Relaxed surfaces of TbInP2O8 (I-4m2)

Miller indices refer to the conventional cell with roughly a = 6.8 Å, c = 6.0 Å. A slab's termination, or an adsorbate's site, needn't be the most stable one. Unless it was free, the lattice is the bulk crystal's, which may come from another functional.

A (100) slab (3 In, 24 O, 6 P and 3 Tb atoms), relaxed in r2SCAN:
36
Lattice="5.9564 0 0 0 6.8328 0 0 0 24.6365" pbc="T T F"
O 3.394 3.416 7.71
O 3.914 0 7.758
O 5.517 2.247 8.719
O 5.517 4.586 8.719
P 4.486 3.416 8.778
P 2.951 0 8.915
Tb 5.873 0 8.938
O 1.953 1.196 8.923
O 1.953 5.637 8.923
In 1.6 3.416 8.995
O 3.645 3.416 10.095
O 3.889 0 10.174
O 0.462 0 11.132
O 0.991 3.416 11.108
P 1.451 0 12.318
In 4.424 0 12.318
O 2.425 1.195 12.318
O 5.036 2.201 12.318
P 0.026 3.416 12.318
Tb 3.034 3.416 12.318
O 5.036 4.632 12.318
O 2.425 5.638 12.318
O 0.462 0 13.504
O 0.991 3.416 13.528
O 3.889 0 14.462
O 3.645 3.416 14.541
In 1.6 3.416 15.641
P 2.951 0 15.721
Tb 5.873 0 15.699
O 1.953 1.196 15.714
O 1.953 5.637 15.714
O 5.517 2.247 15.917
P 4.486 3.416 15.858
O 5.517 4.586 15.917
O 3.914 0 16.878
O 3.394 3.416 16.926

A (101) slab (3 In, 24 O, 6 P and 3 Tb atoms), relaxed in r2SCAN with the first 12 atoms held:
36
Lattice="5.6757 0 0 -1.5628 5.4563 0 0 0 27.7273" pbc="T T F"
In -1.275 5.239 12.18
O 1.894 1.333 12.581
O 3.353 3.269 12.581
O 0.486 3.912 12.904
O 4.357 0.994 13.228
P 3.126 1.922 13.302
P 0.288 4.061 14.425
O -0.942 4.989 14.464
O 2.898 2.093 14.82
O 0.089 2.725 15.166
O 1.518 4.62 15.166
Tb 4.688 0.744 15.547
O 1.899 0.152 7.872
O 4.489 3.589 7.872
In 2.931 2.069 8.055
O 4.621 0.795 8.463
O 1.294 3.303 8.541
P 0.009 4.271 8.553
P 4.475 0.905 9.97
O -0.179 4.413 10.101
O 3.237 1.838 10.16
O 0.034 1.462 10.708
O 2.717 5.021 10.708
Tb 1.533 3.122 11.038
In 1.917 2.834 16.656
O 0.853 0.88 16.986
O 3.502 4.394 16.986
O 3.618 1.551 17.525
O 0.302 4.051 17.638
P -0.955 4.998 17.72
P 3.425 1.696 19.075
O 2.173 2.64 19.11
O -1.17 5.161 19.206
O 3.109 0.38 19.777
O 4.604 2.363 19.777
Tb 0.534 3.876 19.832

A (110) slab (3 In, 24 O, 6 P and 3 Tb atoms), relaxed in r2SCAN with the first 12 atoms held:
36
Lattice="5.6757 0 0 -2.5502 5.0705 0 0 0 29.1549" pbc="T T F"
O 2.639 1.277 12.522
O 0.486 3.793 12.522
P 2.838 0 13.361
In -1.275 2.535 13.361
O 4.068 0.396 14.2
O -0.942 4.674 14.2
O 0.331 2.17 14.92
O 2.795 2.901 14.92
Tb 0 0 15.776
P 1.563 2.535 15.776
O 1.79 1.271 16.633
O 1.336 3.8 16.633
O 4.34 1.21 7.607
O -1.215 3.86 7.607
P -1.275 2.535 8.421
In 2.838 0 8.636
O 3.122 2.321 9.3
O 0.004 2.749 9.3
O 1.256 0.324 10.132
O 1.87 4.746 10.132
Tb 1.563 2.535 10.934
P 0 0 10.975
O -0.207 1.267 11.826
O 3.332 3.804 11.826
O 4.59 1.259 17.351
O -1.464 3.811 17.351
In 2.838 0 18.197
P -1.275 2.535 18.189
O 3.157 2.161 19.022
O -0.032 2.909 19.022
O 1.281 0.309 19.771
O 1.844 4.761 19.771
Tb 1.563 2.535 20.54
P 0 0 20.65
O -0.096 1.283 21.468
O 3.222 3.788 21.468

A (310) slab (5 In, 40 O, 10 P and 5 Tb atoms), relaxed in r2SCAN with the first 24 atoms held:
60
Lattice="5.9564 0 0 -2.9782 10.8036 0 0 0 27.3788" pbc="T T F"
O 2.472 4.367 11.705
O -2.021 10.42 12.011
P 1.489 3.241 12.081
In 4.467 3.241 12.081
O 0.957 6.865 12.15
O 2.472 2.115 12.456
O 4.999 1.15 12.778
O 3.484 7.187 13.116
P 0 0 13.161
Tb 2.978 0 13.161
O 0.506 3.616 13.207
O 2.021 9.654 13.544
O -0.506 8.688 13.866
O 3.936 3.938 14.172
P -1.489 7.563 14.241
In 1.489 7.563 14.241
O 0.957 0.383 14.311
O -0.506 6.437 14.617
O 2.021 5.471 14.939
O 3.484 0.705 15.276
Tb 0 4.321 15.322
P 2.978 4.321 15.322
O 3.484 7.938 15.367
O 2.021 3.172 15.705
O 4.081 1.859 7.749
O 1.999 3.205 8.423
P 3.042 2.166 8.818
O 0.515 9.321 8.772
Tb 0.061 2.109 8.908
O 2.104 0.959 9.23
O 2.616 10.774 9.4
P 1.576 9.674 9.806
O 0.969 6.083 9.868
O 3.981 2.597 10.019
In -1.295 9.729 10
O 2.613 8.553 10.117
O -0.982 7.605 10.604
O 0.507 2.849 10.96
P 0.012 6.461 10.97
Tb 2.93 6.487 11.009
O 0.713 10.073 11.048
O -0.997 5.328 11.339
O -0.51 2.23 16.133
In 1.527 1.051 16.332
O 0.833 8.27 16.289
P 4.405 1.119 16.484
O 3.934 4.734 16.465
O 5.434 0.018 16.882
O -1.111 9.792 17.109
O 0.58 4.921 17.44
O 3.36 1.476 17.535
Tb 2.808 8.646 17.452
P -0.094 8.675 17.489
O -1.094 7.534 17.887
O 2.297 6.635 18.323
In 4.415 5.471 18.466
O 0.861 9.071 18.579
P 1.433 5.374 18.673
O 2.59 4.43 19.106
O 0.273 5.576 19.69
